Relaxed structures from a DFT study of Sn on Hf's site next to Sn on Hf's site in HfO2 (P21/c)

They can include metastable forms, forms that only their symmetry keeps from distorting, and reference structures, such as a clean host or a free molecule. Many lattices were held, and may come from another functional. Learned potentials proposed many of the starting structures, and made any amorphous part.

A supercell with the defect (46 Hf, 96 O and 2 Sn atoms), relaxed in r2SCAN:
144
Lattice="-4.2489 10.3633 -5.2169 4.2489 10.3633 5.2169 11.0918 -5.1816 -5.2374" pbc="T T T"
Sn 7.773 5.356 -8.891
O 6.191 6.484 -8.001
O 6.668 3.841 -7.734
O 6.649 9.015 -7.732
O 8.487 0.877 -7.043
O 8.501 6.048 -7.018
O 3.379 6.07 -7.044
O 8.485 11.236 -7.035
Hf 5.083 4.966 -6.758
Hf 5.087 10.146 -6.755
Hf 7.309 2.371 -6.314
Hf 2.184 7.562 -6.316
Hf 7.316 7.558 -6.325
O 9 -1.697 -6.032
O 3.906 3.474 -6.029
O 9.023 3.461 -6.029
O 9.024 8.65 -6.033
O -1.211 8.654 -6.015
O 3.902 8.65 -6.029
O 10.818 -3.847 -5.439
O 5.737 6.446 -5.366
O 10.854 11.643 -5.351
O 5.735 1.257 -5.342
O 10.843 1.259 -5.349
O 0.622 6.436 -5.34
O 10.842 6.439 -5.343
O 0.62 11.619 -5.33
O 5.737 11.625 -5.349
O 6.222 3.927 -5.12
O 1.11 9.104 -5.111
O 6.224 9.109 -5.123
O 8.049 1.715 -4.423
O 2.94 6.885 -4.428
O 8.046 6.908 -4.425
O -2.182 12.062 -4.407
O 2.936 12.079 -4.42
O 8.053 12.085 -4.431
Hf 9.769 -2.379 -4.159
Hf 9.764 13.18 -4.151
Hf 4.654 2.803 -4.142
Hf 9.767 2.802 -4.143
Hf -0.449 7.976 -4.136
Hf 4.657 7.987 -4.149
Hf 9.767 7.994 -4.144
Hf -0.449 13.162 -4.11
Hf 4.654 13.172 -4.145
Hf 6.868 0.213 -3.702
Hf 11.99 0.217 -3.708
Hf 1.766 5.388 -3.704
Hf 6.874 5.398 -3.713
Hf 11.978 5.398 -3.711
Hf 1.758 10.574 -3.704
Hf 6.871 10.583 -3.715
Hf 11.989 10.585 -3.714
Hf 6.867 15.766 -3.709
O 8.585 -0.876 -3.424
O 3.472 4.294 -3.41
O 8.588 4.309 -3.426
O -1.604 9.473 -3.392
O 3.473 9.483 -3.425
O 8.588 9.493 -3.426
O 3.475 14.676 -3.422
O 8.579 14.664 -3.42
O 5.299 1.336 -2.728
O 10.42 1.33 -2.736
O 0.196 6.491 -2.727
O 5.301 6.513 -2.742
O 10.402 6.519 -2.734
O 0.192 11.688 -2.714
O 5.303 11.697 -2.745
O 10.416 11.7 -2.738
O 5.302 16.884 -2.73
O 5.779 -1.325 -2.5
O 0.673 3.79 -2.484
O 5.795 3.848 -2.505
O 10.9 3.848 -2.511
O 0.684 9.013 -2.495
O 5.792 9.028 -2.513
O 10.905 9.034 -2.512
O 0.68 14.208 -2.496
O 5.788 14.216 -2.507
O 2.476 0.89 -1.833
O 7.618 0.874 -1.814
O 2.506 6.044 -1.812
O 7.614 6.055 -1.817
O 12.715 6.056 -1.83
O 2.502 11.229 -1.81
O 7.621 11.244 -1.828
O 2.505 16.427 -1.812
Hf 4.198 -0.2 -1.526
Hf -0.895 4.959 -1.521
Hf 4.225 4.961 -1.528
Hf 9.332 4.968 -1.534
Hf -0.867 10.135 -1.499
Hf 4.22 10.141 -1.537
Hf 9.334 10.151 -1.537
Hf -0.887 15.334 -1.519
Hf 4.219 15.327 -1.529
Hf 6.436 2.372 -1.095
Hf 11.56 2.381 -1.103
Hf 1.329 7.542 -1.088
Hf 6.436 7.557 -1.1
Hf 11.544 7.559 -1.101
Hf 1.326 12.735 -1.088
Hf 6.44 12.739 -1.107
Hf 1.33 17.925 -1.094
Sn 1.34 2.401 -1.043
O 3.062 3.467 -0.781
O 8.152 3.466 -0.814
O 13.287 3.464 -0.826
O 3.042 8.637 -0.812
O 8.148 8.656 -0.81
O 3.04 13.824 -0.819
O 4.873 11.625 -0.153
O 4.871 6.436 -0.124
O 9.976 6.443 -0.123
O 0.252 3.944 0.111
O 5.354 3.919 0.114
O 10.474 3.928 0.098
O 0.25 9.101 0.117
O 5.351 9.105 0.099
O 10.465 9.107 0.103
O 0.246 14.299 0.114
O 5.355 14.287 0.109
O 0.242 19.535 0.124
O 2.076 6.888 0.8
O 7.181 6.903 0.794
O 12.303 6.893 0.78
O 2.058 12.084 0.797
O 7.19 12.075 0.775
O 2.073 17.266 0.799
Hf 3.788 7.99 1.085
Hf 8.894 7.998 1.082
Hf 3.786 13.153 1.076
Hf 6.006 5.4 1.512
Hf 5.993 10.59 1.498
O 2.608 4.299 1.819
O 2.594 9.48 1.796
O 7.711 9.493 1.81
O 2.625 14.678 1.799
O 4.395 11.644 2.41
O 4.435 6.506 2.489
O 4.919 9.015 2.716
Hf 3.362 10.174 3.675
